Relaxed surfaces of Ca2SiS4 (Pnma)

Miller indices refer to the conventional cell with roughly a = 13.6 Å, b = 8.2 Å, c = 6.2 Å. A slab's termination, or an adsorbate's site, needn't be the most stable one. Unless it was free, the lattice is the bulk crystal's, which may come from another functional.

A (100) slab (8 Ca, 16 S and 4 Si atoms), relaxed in r2SCAN:
28
Lattice="6.2179 0 0 0 8.1898 0 0 0 27.9811" pbc="T T F"
S 4.65 4.497 8.368
S 4.65 7.788 8.368
Ca 3.788 2.047 8.774
S 1.657 6.142 9.342
Si 3.741 6.142 9.365
S 1.439 2.047 9.935
Ca 0.044 4.285 10.605
Ca 0.044 8 10.605
S 4.469 6.142 11.427
S 4.47 2.047 11.645
Si 2.361 2.047 11.896
S 1.578 0.362 12.929
S 1.578 3.733 12.929
Ca 2.883 6.142 13.688
Ca 5.992 2.047 14.293
S 4.687 4.457 15.052
S 4.687 7.828 15.052
Si 5.47 6.142 16.085
S 1.361 6.142 16.336
S 1.36 2.047 16.554
Ca 3.153 0.19 17.376
Ca 3.153 3.905 17.376
S 4.548 6.142 18.046
Si 0.632 2.047 18.616
S 4.766 2.047 18.639
Ca 0.679 6.142 19.207
S 1.542 0.402 19.613
S 1.542 3.693 19.613

A (121) slab (32 Ca, 64 S and 16 Si atoms), relaxed in r2SCAN with the first 46 atoms held:
112
Lattice="14.8904 0 0 5.193 14.0103 0 0 0 28.1305" pbc="T T F"
Ca 19.213 12.675 11.711
Si 9.75 7.524 11.784
S 10.414 9.561 11.846
S 6.736 11.173 11.779
S 17.98 10.101 11.9
Si 6.173 0.361 12.411
Ca 2.941 1.67 12.407
Ca 10.386 1.67 12.407
Si 14.599 2.978 12.403
Ca 5.537 8.675 12.407
Ca 12.982 8.675 12.407
S 14.576 11.026 12.36
S 11.389 6.323 12.454
S 7.985 7.249 12.914
S 4.339 6.177 13.035
S 15.551 7.789 12.968
Si 16.214 9.826 13.03
Ca 6.752 4.675 13.103
Ca 9.171 11.651 13.217
S 5.509 2.184 13.32
S 12.834 2.686 13.529
S 16.238 3.719 13.562
S 11.584 12.942 13.988
S 9.187 3.573 14.143
S 19.424 12.796 14.569
S 7.938 13.829 14.602
S 10.07 0.32 14.81
Ca 11.601 4.864 14.914
Ca 14.02 11.84 15.028
Si 4.557 6.689 15.101
S 16.433 10.338 15.095
S 5.221 8.726 15.163
S 12.787 9.266 15.217
Ca 5.193 0.835 15.723
Ca 12.638 0.835 15.723
Si 9.406 2.143 15.72
Ca 7.789 7.84 15.723
Ca 15.235 7.84 15.723
S 9.383 10.192 15.676
Si 6.173 13.537 15.727
S 6.196 5.488 15.771
S 2.792 6.414 16.23
S 10.358 6.954 16.284
Si 11.021 8.991 16.346
Ca 1.559 3.84 16.419
S 14.036 5.342 16.352
S 4.728 5.4 7.68
S 9.826 0.627 7.816
S 5.267 1.95 7.903
S 12.741 2.698 8.176
S 15.55 10.338 8.287
S 8.277 11.019 8.521
S 12.042 11.88 8.558
Ca 9.898 13.333 8.62
Si 4.8 3.756 8.941
Ca 6.904 6.381 8.915
Ca 7.785 2.038 9.005
Si 15.081 8.507 9.04
S 4.916 11.974 9.027
Si 11.186 1.583 9.106
Ca 10.7 9.689 9.108
Ca 18.154 9.736 9.11
Ca 15.266 2.694 9.158
S 16.665 7.235 9.16
S 13.151 7.949 9.491
S 5.785 8.735 9.59
S 9.581 7.025 9.684
Si 6.536 10.784 9.679
Ca 14.397 12.552 9.705
Ca 11.888 5.148 9.873
S 10.08 3.161 10.133
S 2.976 3.452 10.071
S 6.464 4.128 10.315
S 11.674 0.044 10.563
S 14.376 4.546 10.962
S 7.95 0.547 11.323
S 9.676 13.652 11.312
S 15.239 1.198 11.415
Ca 16.867 5.672 11.587
Ca 18.795 10.842 16.544
S 15.23 1.306 16.715
S 7.629 1.957 16.808
S 11.096 2.863 16.818
S 6.396 11.969 17.169
S 3.905 2.46 17.567
S 14.308 12.387 17.816
S 10.692 13.354 17.998
S 17.796 13.063 18.059
Ca 8.883 11.367 18.258
Ca 6.374 3.962 18.426
S 11.191 9.49 18.447
Si 14.236 5.73 18.452
S 14.987 7.779 18.541
S 7.621 8.566 18.639
Si 4.392 0.922 19.024
Ca 2.618 6.779 19.02
Ca 10.072 6.826 19.023
S 4.106 9.28 18.97
Ca 5.506 13.821 18.972
Ca 7.794 0.467 19.125
S 15.856 4.541 19.103
Si 5.691 8.008 19.091
Ca 13.868 10.133 19.216
Si 15.972 12.759 19.189
Ca 10.874 3.182 19.51
S 8.729 4.634 19.572
S 12.495 5.496 19.61
S 5.222 6.177 19.844
S 8.031 13.817 19.954
S 10.312 0.554 20.228
S 5.753 1.877 20.314
S 16.044 11.114 20.45

A (201) slab (24 Ca, 48 S and 12 Si atoms), relaxed in r2SCAN with the first 38 atoms held:
84
Lattice="8.1898 0 0 0 18.4185 0 0 0 29.3318" pbc="T T F"
S 6.142 10.675 11.841
S 2.047 1.997 12.055
Ca 6.142 4.446 12.083
S 2.047 11.169 12.097
Ca 0 0 12.373
Ca 4.095 0 12.373
S 6.142 7.25 12.648
Ca 2.047 13.973 12.662
S 6.142 16.421 12.69
S 2.047 7.743 12.905
S 2.047 16.72 13.159
Si 2.047 9.748 13.662
S 4.454 13.675 14.194
S 7.831 13.675 14.194
Si 6.142 14.987 14.243
S 4.454 4.308 14.367
S 7.831 4.308 14.367
Ca 6.142 11.412 14.533
Ca 0 7.11 14.666
Ca 4.095 7.11 14.666
Ca 2.047 2.808 14.798
S 0.359 9.912 14.965
S 3.736 9.912 14.965
S 0.359 0.545 15.138
S 3.736 0.545 15.138
Si 2.047 17.651 15.089
Si 6.142 4.472 15.67
S 6.142 15.919 16.173
S 6.142 6.477 16.427
S 2.047 16.218 16.642
Ca 6.142 0.248 16.67
S 2.047 6.97 16.683
Ca 0 14.22 16.959
Ca 4.095 14.22 16.959
S 6.142 3.052 17.235
Ca 2.047 9.774 17.249
S 6.142 12.223 17.277
S 2.047 3.545 17.491
S 5.924 1.32 7.585
S 2.045 15.324 7.557
S 2.043 11.86 8.268
Ca 2.001 17.907 8.387
S 1.809 2.321 8.585
Ca 7.435 3.136 8.776
Si 2.039 13.855 9.003
Si 6.034 0.369 9.404
S 7.761 17.526 9.653
S 4.481 8.487 9.751
S 7.92 8.472 9.814
S 4.364 17.509 9.753
Ca 0.13 11.161 10.142
Ca 3.966 11.153 10.138
Ca 6.122 15.354 10.129
Ca 2.166 6.98 10.309
Si 2.107 3.379 10.413
S 3.788 4.657 10.385
S 3.747 13.938 10.383
S 0.335 13.953 10.383
S 0.424 4.764 10.594
Si 6.179 8.645 11.025
S 6.213 1.701 11.141
S 2.119 12.52 18.19
Si 2.085 5.575 18.307
S 4.519 9.456 18.738
S 4.43 0.268 18.948
S 7.841 0.283 18.949
S 7.883 9.564 18.947
Si 6.202 10.841 18.919
Ca 6.261 7.24 19.022
Ca 4.225 3.059 19.19
Ca 8.061 3.067 19.193
Ca 2.027 17.284 19.203
S 3.825 5.749 19.517
S 0.386 5.733 19.581
S 0.269 15.13 19.579
S 3.666 15.113 19.679
Si 1.939 13.851 19.928
Si 6.134 0.365 20.329
Ca 3.34 11.085 20.556
S 5.904 11.899 20.747
Ca 6.096 14.732 20.945
S 6.138 2.361 21.064
S 1.829 12.901 21.747
S 6.14 17.315 21.774

A (010) slab (32 Ca, 64 S and 16 Si atoms), relaxed in r2SCAN with the first 52 atoms held:
112
Lattice="12.4358 0 0 0 13.5865 0 0 0 31.3996" pbc="T T F"
S 1.438 4.524 11.964
S 7.656 4.524 11.964
S 1.671 11.317 11.964
S 7.889 11.317 11.964
S 1.727 0.722 13.652
S 7.945 0.722 13.652
Ca 3.215 3.084 13.652
Ca 9.433 3.084 13.652
Si 0.587 5.525 13.652
S 4.692 5.534 13.652
Si 6.805 5.525 13.652
S 10.909 5.534 13.652
S 1.382 7.515 13.652
S 7.6 7.515 13.652
Ca 6.111 9.877 13.652
Ca 12.329 9.877 13.652
Si 2.522 12.318 13.652
S 4.635 12.327 13.652
Si 8.739 12.318 13.652
S 10.853 12.327 13.652
S 1.438 4.524 15.341
S 7.656 4.524 15.341
S 1.671 11.317 15.341
S 7.889 11.317 15.341
Ca 0 0 15.7
Ca 6.218 0 15.7
Ca 3.109 6.793 15.7
Ca 9.327 6.793 15.7
S 4.547 2.269 16.058
S 10.764 2.269 16.058
S 4.78 9.062 16.058
S 10.998 9.062 16.058
S 1.583 1.259 17.747
Si 3.696 1.268 17.747
S 7.8 1.259 17.747
Si 9.914 1.268 17.747
Ca 0.106 3.709 17.747
Ca 6.324 3.709 17.747
S 4.836 6.071 17.747
S 11.054 6.071 17.747
S 1.526 8.052 17.747
Si 5.63 8.061 17.747
S 7.744 8.052 17.747
Si 11.848 8.061 17.747
Ca 3.002 10.503 17.747
Ca 9.22 10.503 17.747
S 4.491 12.864 17.747
S 10.709 12.864 17.747
S 4.547 2.269 19.436
S 10.764 2.269 19.436
S 4.78 9.062 19.436
S 10.998 9.062 19.436
Ca 6.135 0.382 7.744
Ca 9.41 7.175 7.744
S 4.471 2.43 7.917
S 11.074 9.223 7.917
S 10.333 2.785 8.007
S 5.211 9.578 8.007
S 4.959 6.248 9.254
S 10.586 13.041 9.254
S 1.515 1.32 9.445
S 1.594 8.114 9.445
Si 9.841 1.427 9.505
S 11.135 6.152 9.455
Si 5.704 8.22 9.505
S 4.41 12.945 9.455
Si 3.584 1.37 9.561
Si 11.961 8.163 9.561
S 7.673 1.377 9.663
Ca 12.359 3.612 9.714
S 7.872 8.171 9.663
Ca 3.185 10.405 9.714
Ca 6.075 3.799 9.818
Ca 9.47 10.592 9.818
S 4.462 2.214 11.334
S 10.712 2.159 11.349
S 4.833 8.952 11.349
S 11.083 9.007 11.334
Ca 3.135 6.739 11.436
Ca 12.41 13.532 11.436
Ca 9.375 6.769 11.63
Ca 6.169 13.562 11.63
Ca 0.036 0.046 19.78
Ca 3.073 6.84 19.78
Ca 6.243 0.039 19.969
S 7.588 4.659 20.026
Ca 9.302 6.833 19.969
S 7.957 11.453 20.026
S 1.404 4.561 20.092
S 1.705 11.354 20.092
Ca 3.116 3.059 21.618
Ca 9.125 3.097 21.647
Ca 6.42 9.89 21.647
Ca 12.429 9.852 21.618
S 4.596 5.481 21.724
S 10.949 12.275 21.724
Si 0.491 5.367 21.861
Si 6.78 5.434 21.89
Si 2.618 12.16 21.861
Si 8.765 12.227 21.89
S 1.783 0.601 22.042
S 10.864 5.386 21.957
S 1.326 7.394 22.042
S 4.68 12.179 21.957
S 8.028 0.606 22.093
S 7.517 7.399 22.093
S 7.255 4.117 23.4
S 8.29 10.91 23.4
S 1.392 4.28 23.503
S 1.717 11.073 23.503
Ca 3.086 6.306 23.708
Ca 0.022 13.1 23.708

A (210) slab (32 Ca, 64 S and 16 Si atoms), relaxed in r2SCAN with the first 28 atoms held:
112
Lattice="12.4358 0 0 0 21.2811 0 0 0 25.4772" pbc="T T F"
S 1.671 1.427 11.642
S 7.889 1.427 11.642
S 1.438 12.068 11.642
S 7.656 12.068 11.642
Ca 3.215 9.848 11.672
Ca 9.433 9.848 11.672
Ca 6.111 20.489 11.672
Ca 12.329 20.489 11.672
S 4.491 4.267 11.987
S 10.709 4.267 11.987
S 4.836 14.907 11.987
S 11.054 14.907 11.987
Ca 0 6.304 12.739
Ca 6.218 6.304 12.739
Ca 3.109 16.944 12.739
Ca 9.327 16.944 12.739
S 1.727 8.34 13.49
S 7.945 8.34 13.49
S 1.382 18.981 13.49
S 7.6 18.981 13.49
S 4.78 0.539 13.835
S 10.998 0.539 13.835
Ca 3.002 2.759 13.805
Ca 9.22 2.759 13.805
S 4.547 11.18 13.835
S 10.764 11.18 13.835
Ca 0.106 13.399 13.805
Ca 6.324 13.399 13.805
Ca 12.301 0.275 7.829
Ca 3.244 10.915 7.829
S 1.721 2.087 8.208
S 8.094 2.052 8.186
S 1.388 12.728 8.208
S 7.45 12.692 8.186
S 4.577 5.044 8.586
S 10.812 5.04 8.602
S 4.733 15.68 8.602
S 10.967 15.684 8.586
Ca 6.415 7.102 8.992
Ca 0.024 7.21 8.977
Ca 9.13 17.742 8.992
Ca 3.085 17.85 8.977
S 1.546 9.501 9.329
S 1.563 20.142 9.329
S 7.585 9.448 9.494
S 7.96 20.089 9.494
S 4.574 0.612 9.67
Si 8.66 0.813 9.727
S 10.971 11.252 9.67
Si 6.885 11.453 9.727
Si 2.519 0.827 9.759
Si 0.59 11.467 9.759
S 10.837 0.809 9.915
Ca 6.169 2.993 9.917
S 4.707 11.449 9.915
Ca 9.376 13.633 9.917
Ca 0.015 3.207 10.123
Ca 3.094 13.848 10.123
S 7.825 5.413 10.517
Si 9.936 5.534 10.461
S 1.613 5.565 10.46
Si 3.754 5.561 10.46
S 7.72 16.053 10.517
S 1.496 16.205 10.46
Si 5.609 16.175 10.461
Si 11.791 16.201 10.46
S 4.53 7.527 10.877
S 10.689 7.497 10.934
S 4.856 18.137 10.934
S 11.015 18.167 10.877
S 1.708 5.093 14.551
S 7.937 5.095 14.604
S 1.401 15.734 14.551
S 7.608 15.736 14.604
S 4.595 7.129 14.941
S 10.95 17.77 14.941
Si 2.472 7.058 15.001
Si 8.706 7.061 15.036
S 10.834 7.112 15.032
Si 0.637 17.699 15.001
Si 6.839 17.701 15.036
S 4.71 17.753 15.032
Ca 6.239 9.438 15.354
Ca 9.306 20.078 15.354
S 7.722 1.198 15.593
Ca 0.02 9.584 15.557
S 7.823 11.838 15.593
Ca 3.089 20.224 15.557
Si 11.861 1.135 15.713
Si 3.684 11.775 15.713
Si 5.541 1.154 15.755
S 1.481 1.319 15.782
Si 10.004 11.795 15.755
S 1.628 11.959 15.782
S 4.82 3.15 15.995
S 10.725 13.791 15.995
S 10.926 3.112 16.139
S 4.619 13.753 16.139
Ca 6.034 5.468 16.477
Ca 12.384 5.453 16.516
Ca 3.16 16.094 16.516
Ca 9.511 16.109 16.477
S 1.671 7.564 16.884
S 7.813 7.573 16.886
S 1.438 18.205 16.884
S 7.732 18.214 16.886
S 4.491 10.522 17.264
S 10.555 10.541 17.289
S 4.99 21.181 17.289
S 11.054 21.163 17.264
Ca 9.229 1.717 17.655
Ca 6.316 12.357 17.655
